Relaxed crystal structures

In3O3(BO3) (R3), relaxed in r2SCAN:
{"group": "R3", "cell": {"a": 5.206, "c": 15.324}, "sites": [["In", "3a", 0, 0, 0.23], ["In", "3a", 0, 0, 0.4429], ["In", "3a", 0, 0, 0.7372], ["B", "3a", 0, 0, -0.0045], ["O", "9b", 0.2567, 0.9705, -0.0029], ["O", "9b", 0.6361, -0.0157, 0.4911]]}

Cd3(BO3)2 (C2/m), relaxed in r2SCAN:
{"group": "C2/m", "cell": {"a": 6.279, "b": 9.223, "c": 4.62, "beta": 92.77}, "sites": [["Cd", "2a", 0, 0, 0], ["Cd", "4g", 0, 0.3241, 0], ["B", "4i", 0.2643, 0, 0.4323], ["O", "4i", 0.3188, 0, 0.7208], ["O", "8j", 0.2264, 0.1308, 0.2798]]}
